Relaxed crystal structures

Sr3IrO6 (R-3c), relaxed in r2SCAN:
{"group": "R-3c", "cell": {"a": 9.48, "c": 11.812}, "sites": [["Sr", "18e", 0.3461, 0, 0.25], ["Ir", "6b", 0, 0, 0], ["O", "36f", 0.1789, 0.0215, 0.0925]]}

Sr4Ir2O9 (P321), relaxed in r2SCAN:
{"group": "P321", "cell": {"a": 9.649, "c": 8.142}, "sites": [["Sr", "6g", 0.0114, 0.6805, 0.2484], ["Sr", "3f", 0.3273, 0, 0.5], ["Sr", "3e", 0.3514, 0, 0], ["Ir", "2d", "1/3", "2/3", 0.0999], ["Ir", "2d", "1/3", "2/3", 0.4153], ["Ir", "2c", 0, 0, 0.3294], ["O", "6g", 0.8258, 0.5145, 0.0222], ["O", "6g", 0.1776, 0.0091, 0.2148], ["O", "6g", 0.1528, 0.5096, 0.2579], ["O", "6g", 0.686, 0.1769, 0.4642], ["O", "3f", 0.847, 0, 0.5]]}

Sr3IrO6 (P21/c), relaxed in r2SCAN:
{"group": "P2_1/n", "cell": {"a": 5.815, "b": 6.057, "c": 8.339, "beta": 89.61}, "sites": [["Ir", "2a", 0, 0, 0], ["Sr", "2d", 0, 0, 0.5], ["Sr", "4e", 0.5152, 0.9464, 0.2476], ["O", "4e", 0.0992, 0.0418, 0.2188], ["O", "4e", 0.7307, 0.1763, 0.0452], ["O", "4e", 0.1689, 0.2644, 0.939]]}

Sr8O7(O2) (R-3m), relaxed in r2SCAN:
{"group": "R-3m", "cell": {"a": 7.415, "c": 18.265}, "sites": [["Sr", "6c", 0, 0, 0.2468], ["Sr", "18h", 0.1733, 0.8267, 0.085], ["O", "6c", 0, 0, 0.0399], ["O", "3b", 0, 0, 0.5], ["O", "9e", 0.5, 0, 0], ["O", "9d", 0.5, 0, 0.5]]}

Sr8O7(O2) (Immm), relaxed in r2SCAN:
{"group": "Immm", "cell": {"a": 7.502, "b": 7.537, "c": 10.202}, "sites": [["Sr", "4i", 0, 0, 0.2382], ["Sr", "4j", 0.5, 0, 0.246], ["Sr", "8n", 0.2643, 0.268, 0], ["O", "4e", 0.0974, 0, 0], ["O", "2b", 0, 0.5, 0.5], ["O", "2c", 0.5, 0.5, 0], ["O", "2d", 0.5, 0, 0.5], ["O", "8k", 0.25, 0.25, 0.25]]}

Sr8O7(O2) (C2/c), relaxed in r2SCAN:
{"group": "C2/c", "cell": {"a": 12.657, "b": 7.452, "c": 12.66, "beta": 107.82}, "sites": [["Sr", "8f", 0.1142, 0.0395, 0.8654], ["Sr", "8f", 0.125, 0.2372, 0.1252], ["Sr", "8f", 0.125, 0.4818, 0.3745], ["Sr", "8f", 0.1285, 0.2648, 0.622], ["O", "4a", 0, 0, 0], ["O", "4b", 0, 0.5, 0], ["O", "4c", 0.25, 0.25, 0], ["O", "4e", 0, 0.2339, 0.25], ["O", "4e", 0, 0.7179, 0.25], ["O", "8f", 0.217, 0.1803, 0.4676], ["O", "8f", 0.2474, 0.0188, 0.7449]]}

Sr2IrO5 (R3), relaxed in r2SCAN:
{"group": "R3", "cell": {"a": 9.658, "c": 12.649}, "sites": [["Sr", "9b", 0.3404, 0.0217, 0], ["Sr", "9b", 0.6387, -0.0164, 0.5213], ["Ir", "3a", 0, 0, 0.7455], ["Ir", "3a", 0, 0, 0.1], ["Ir", "3a", 0, 0, 0.3242], ["O", "9b", 0.8371, 1.0043, 0.6609], ["O", "9b", 0.1737, 0.0041, 0.8304], ["O", "9b", 0.8446, 0.0189, 1.0274], ["O", "9b", 0.1361, 0.9696, 0.2104], ["O", "9b", 0.8648, 0.0507, 0.3949]]}

Sr9Ir5O24 (R-3c), relaxed in r2SCAN:
{"group": "R-3c", "cell": {"a": 9.684, "c": 38.82}, "sites": [["Sr", "18e", 0.3566, 0, 0.25], ["Sr", "36f", 0.3134, 0.0031, 0.0279], ["Ir", "6b", 0, 0, 0], ["Ir", "12c", 0, 0, 0.1133], ["Ir", "12c", 0, 0, 0.1859], ["O", "36f", 0.8336, 0.0018, 0.0273], ["O", "36f", 0.176, 0.0153, 0.0897], ["O", "36f", 0.8375, 0.974, 0.1492], ["O", "36f", 0.1807, 0.0346, 0.2091]]}
